Relaxed structures from a DFT study of the reaction SbCl3(g) → SbCl2* + Cl* (dissociative adsorption) at two neighbouring rebonded atoms at a step's foot (bare Si and bare Si) on otherwise H-covered Si(001)-2×1 with rebonded SB steps

They can include metastable forms and reference structures, such as a clean host or a free molecule. Learned potentials proposed many of the starting structures, and made any amorphous part.

A slab (Cl3H90SbSi204), relaxed in r2SCAN+rVV10 with the first 128 atoms held:
298
Lattice="15.3748 0 0 0 30.7495 0 0 0 27.5" pbc="T T F"
H 1.922 0.789 6
H 5.766 0.789 6
H 9.609 0.789 6
H 13.453 0.789 6
H 1.922 3.055 6
H 5.766 3.055 6
H 9.609 3.055 6
H 13.453 3.055 6
H 1.922 4.633 6
H 5.766 4.633 6
H 9.609 4.633 6
H 13.453 4.633 6
H 1.922 6.899 6
H 5.766 6.899 6
H 9.609 6.899 6
H 13.453 6.899 6
H 1.922 8.476 6
H 5.766 8.476 6
H 9.609 8.476 6
H 13.453 8.476 6
H 1.922 10.742 6
H 5.766 10.742 6
H 9.609 10.742 6
H 13.453 10.742 6
H 1.922 12.32 6
H 5.766 12.32 6
H 9.609 12.32 6
H 13.453 12.32 6
H 1.922 14.586 6
H 5.766 14.586 6
H 9.609 14.586 6
H 13.453 14.586 6
H 1.922 16.164 6
H 5.766 16.164 6
H 9.609 16.164 6
H 13.453 16.164 6
H 1.922 18.43 6
H 5.766 18.43 6
H 9.609 18.43 6
H 13.453 18.43 6
H 1.922 20.007 6
H 5.766 20.007 6
H 9.609 20.007 6
H 13.453 20.007 6
H 1.922 22.273 6
H 5.766 22.273 6
H 9.609 22.273 6
H 13.453 22.273 6
H 1.922 23.851 6
H 5.766 23.851 6
H 9.609 23.851 6
H 13.453 23.851 6
H 1.922 26.117 6
H 5.766 26.117 6
H 9.609 26.117 6
H 13.453 26.117 6
H 1.922 27.695 6
H 5.766 27.695 6
H 9.609 27.695 6
H 13.453 27.695 6
H 1.922 29.961 6
H 5.766 29.961 6
H 9.609 29.961 6
H 13.453 29.961 6
Si 1.922 1.922 6.968
Si 5.766 1.922 6.968
Si 9.609 1.922 6.968
Si 13.453 1.922 6.968
Si 1.922 5.766 6.968
Si 5.766 5.766 6.968
Si 9.609 5.766 6.968
Si 13.453 5.766 6.968
Si 1.922 9.609 6.968
Si 5.766 9.609 6.968
Si 9.609 9.609 6.968
Si 13.453 9.609 6.968
Si 1.922 13.453 6.968
Si 5.766 13.453 6.968
Si 9.609 13.453 6.968
Si 13.453 13.453 6.968
Si 1.922 17.297 6.968
Si 5.766 17.297 6.968
Si 9.609 17.297 6.968
Si 13.453 17.297 6.968
Si 1.922 21.14 6.968
Si 5.766 21.14 6.968
Si 9.609 21.14 6.968
Si 13.453 21.14 6.968
Si 1.922 24.984 6.968
Si 5.766 24.984 6.968
Si 9.609 24.984 6.968
Si 13.453 24.984 6.968
Si 1.922 28.828 6.968
Si 5.766 28.828 6.968
Si 9.609 28.828 6.968
Si 13.453 28.828 6.968
Si 0 1.922 8.327
Si 3.844 1.922 8.327
Si 7.687 1.922 8.327
Si 11.531 1.922 8.327
Si 0 5.766 8.327
Si 3.844 5.766 8.327
Si 7.687 5.766 8.327
Si 11.531 5.766 8.327
Si 0 9.609 8.327
Si 3.844 9.609 8.327
Si 7.687 9.609 8.327
Si 11.531 9.609 8.327
Si 0 13.453 8.327
Si 3.844 13.453 8.327
Si 7.687 13.453 8.327
Si 11.531 13.453 8.327
Si 0 17.297 8.327
Si 3.844 17.297 8.327
Si 7.687 17.297 8.327
Si 11.531 17.297 8.327
Si 0 21.14 8.327
Si 3.844 21.14 8.327
Si 7.687 21.14 8.327
Si 11.531 21.14 8.327
Si 0 24.984 8.327
Si 3.844 24.984 8.327
Si 7.687 24.984 8.327
Si 11.531 24.984 8.327
Si 0 28.828 8.327
Si 3.844 28.828 8.327
Si 7.687 28.828 8.327
Si 11.531 28.828 8.327
Si 0.002 3.844 9.63
Si 3.846 3.844 9.632
Si 7.687 3.844 9.632
Si 11.532 3.844 9.63
Si 3.861 11.527 9.616
Si 7.659 11.526 9.616
Si 11.552 11.526 9.612
Si 15.352 11.526 9.616
Si 3.863 26.911 9.616
Si 7.668 26.911 9.616
Si 11.551 26.911 9.616
Si 15.355 26.911 9.616
Si 3.868 15.381 9.669
Si 7.66 15.381 9.669
Si 11.559 15.382 9.667
Si 15.352 15.381 9.669
Si 3.876 19.218 9.711
Si 7.654 19.218 9.711
Si 11.564 19.218 9.711
Si 15.343 19.218 9.711
Si 3.869 23.057 9.669
Si 7.662 23.057 9.669
Si 11.556 23.057 9.669
Si 15.35 23.057 9.669
Si 0 7.717 9.793
Si 3.847 7.718 9.797
Si 7.679 7.716 9.793
Si 11.535 7.716 9.792
Si -0.001 30.719 9.795
Si 3.845 30.719 9.794
Si 7.686 30.719 9.794
Si 11.534 30.718 9.794
Si 1.924 3.845 10.945
Si 9.61 3.842 10.943
Si 13.454 3.843 10.944
Si 1.919 11.5 10.867
Si 9.607 11.507 10.858
Si 9.611 15.39 10.946
Si 1.922 26.94 10.869
Si 9.609 26.94 10.869
Si 5.767 3.849 10.951
Si 5.761 11.577 10.966
Si 13.448 11.581 10.961
Si 1.922 15.381 10.954
Si 1.922 19.218 11.007
Si 9.609 19.221 11.006
Si 1.922 23.056 10.953
Si 9.609 23.057 10.953
Si 5.766 26.857 10.958
Si 13.453 26.857 10.958
Si 5.763 15.427 11.075
Si 13.455 15.431 11.072
Si 5.766 23.009 11.073
Si 13.453 23.009 11.073
Si 9.607 7.741 11.223
Si 1.922 7.756 11.234
Si 13.454 7.771 11.243
Si 5.765 19.218 11.175
Si 13.453 19.219 11.174
Si 1.922 30.68 11.234
Si 5.765 30.659 11.244
Si 9.611 30.677 11.232
Si 13.454 30.659 11.245
Si 5.765 7.774 11.255
Si 1.926 13.395 12.163
Si 9.615 13.405 12.152
Si 1.922 25.043 12.161
Si 9.609 25.044 12.161
Si 5.755 13.47 12.343
Si 13.458 13.474 12.339
Si 1.923 17.269 12.305
Si 9.609 17.272 12.305
Si 1.922 21.168 12.304
Si 9.609 21.17 12.304
Si 5.766 24.967 12.338
Si 13.453 24.967 12.338
Si 1.924 2.01 12.429
Si 5.765 2.003 12.425
Si 9.612 2.006 12.425
Si 13.454 2.003 12.427
Si 1.925 5.677 12.431
Si 5.77 5.685 12.445
Si 9.609 5.671 12.433
Si 13.455 5.681 12.429
Si 1.923 9.849 12.517
Si 9.607 9.838 12.493
Si 1.922 28.588 12.525
Si 9.61 28.588 12.525
Si 5.75 9.874 12.57
Si 13.464 9.871 12.56
Si 5.764 17.272 12.558
Si 13.455 17.274 12.557
Si 5.765 21.165 12.556
Si 13.454 21.165 12.556
Si 5.765 28.558 12.559
Si 13.453 28.558 12.559
Si 0 2.638 13.642
Si 3.847 2.639 13.644
Si 7.689 2.628 13.637
Si 11.533 2.637 13.641
Si 0.001 5.049 13.644
Si 11.534 5.049 13.644
Si 0.066 13.135 13.57
Si 3.777 13.127 13.581
Si 7.756 13.161 13.553
Si 11.469 13.153 13.563
Si 0.063 25.303 13.567
Si 3.781 25.303 13.567
Si 7.75 25.304 13.567
Si 11.469 25.304 13.567
Si 7.691 5.036 13.652
Si 3.845 5.051 13.652
Si 0.03 10.637 13.74
Si 11.499 10.647 13.692
Si 7.72 10.664 13.692
Si 0.024 27.802 13.736
Si 3.82 27.802 13.736
Si 7.711 27.803 13.736
Si 11.508 27.802 13.736
Si 3.805 10.633 13.753
Si 0.117 17.18 13.806
Si 3.728 17.178 13.808
Si 7.803 17.184 13.804
Si 11.417 17.185 13.803
Si 0.116 21.256 13.804
Si 3.728 21.256 13.804
Si 7.803 21.258 13.804
Si 11.416 21.258 13.803
Si 0.713 15.068 14.905
Si 3.134 15.064 14.908
Si 8.398 15.075 14.908
Si 10.817 15.077 14.906
Si 0.712 23.37 14.901
Si 3.132 23.369 14.901
Si 8.399 23.371 14.901
Si 10.82 23.371 14.901
H 0 2.111 15.039
H 3.845 2.108 15.039
H 7.691 2.098 15.033
H 11.532 2.11 15.038
H 0 5.575 15.041
H 11.532 5.575 15.041
Si 0.715 19.219 14.981
Si 3.13 19.218 14.981
Si 8.402 19.222 14.981
Si 10.817 19.222 14.981
H 7.713 5.533 15.057
H 3.838 5.573 15.05
H 0.045 10.141 15.147
H 0.04 28.293 15.146
H 3.804 28.293 15.146
H 7.727 28.294 15.145
H 11.492 28.293 15.146
H 3.737 10.131 15.15
Cl 6.179 8.103 15.746
Cl 11.394 9.944 15.669
Sb 7.656 9.923 16.194
H 0.223 15.068 16.316
H 3.618 15.067 16.321
H 7.906 15.063 16.317
H 11.31 15.067 16.316
H 0.227 23.369 16.314
H 3.617 23.369 16.314
H 7.915 23.37 16.314
H 11.304 23.37 16.314
H 0.221 19.219 16.391
H 3.622 19.219 16.392
H 7.908 19.22 16.391
H 11.311 19.22 16.391
Cl 6.031 11.61 16.66
